Relaxed structures: Fm-3m YSb(100) on I-42d CuInTe2(001)

2 cells of YSb(100) on 1 of CuInTe2(001), with [010] along [100]; the film is strained by +0.3% and +0.3% in the plane and +0.2% along its normal. The learned potential PET-MAD placed the film on the substrate, for up to three pairs of terminations. DFT then relaxed up to 6 Å on each side of the interface, with the rest of the substrate held and the rest of the film rigid, and the same atoms of each slab alone.

The interface (8 Cu, 8 In, 8 Sb, 16 Te and 8 Y atoms), relaxed in r2SCAN+rVV10:
48
Lattice="6.2088 0 0 0 6.2088 0 0 0 50.4" pbc="T T F"
Te 1.667 4.446 7.351
Cu 0.487 3.672 9.38
In 2.628 5.711 9.47
Te 1.563 1.746 10.786
Te 4.738 4.439 10.838
In 0.004 0.044 12.407
Cu 3.118 3.091 12.358
Te 4.444 1.552 13.934
Te 1.765 4.657 13.934
Cu 3.104 0 15.485
In 0 3.104 15.485
Te 1.552 1.34 17.035
Te 4.657 4.869 17.035
Cu 0 0 18.586
In 3.104 3.104 18.586
Te 4.869 1.552 20.137
Te 1.34 4.657 20.137
In 3.104 0 21.688
Cu 0 3.104 21.688
Te 1.552 1.765 23.239
Te 4.657 4.444 23.239
In 0 0 24.79
Cu 3.104 3.104 24.79
Te 4.444 1.552 26.34
Te 1.765 4.657 26.34
In 6.195 3.051 27.908
Cu 3.173 6.197 27.879
Te 1.739 1.465 29.452
Te 4.634 4.836 29.473
In 2.051 4.138 30.813
Cu 0.281 6.038 30.933
Te 4.878 1.817 31.515
Sb 0.101 0.449 33.648
Y 6.095 3.633 33.699
Sb 2.976 3.832 33.728
Y 3.134 0.714 33.767
Sb 2.972 0.656 36.808
Y 6.064 0.666 36.779
Y 2.981 3.751 36.785
Sb 6.078 3.761 36.788
Sb 6.072 0.662 39.836
Sb 2.967 3.766 39.836
Y 2.967 0.658 39.915
Y 6.072 3.763 39.915
Y 6.068 0.659 42.823
Y 2.964 3.764 42.823
Sb 2.966 0.661 43.07
Sb 6.07 3.766 43.07

The strained slab of Fm-3m YSb(100) alone (8 Sb and 8 Y atoms), relaxed in r2SCAN+rVV10:
16
Lattice="6.2088 0 0 0 6.2088 0 0 0 23.04" pbc="T T F"
Sb 6.05 0.698 6.779
Sb 2.946 3.803 6.779
Y 2.945 0.698 7.013
Y 6.05 3.802 7.013
Y 6.049 0.695 9.929
Y 2.945 3.8 9.929
Sb 2.945 0.696 10.017
Sb 6.05 3.8 10.017
Sb 6.048 0.693 13.025
Sb 2.943 3.797 13.025
Y 2.944 0.69 13.104
Y 6.048 3.794 13.104
Y 6.045 0.691 16.011
Y 2.94 3.795 16.011
Sb 2.942 0.692 16.258
Sb 6.047 3.797 16.258
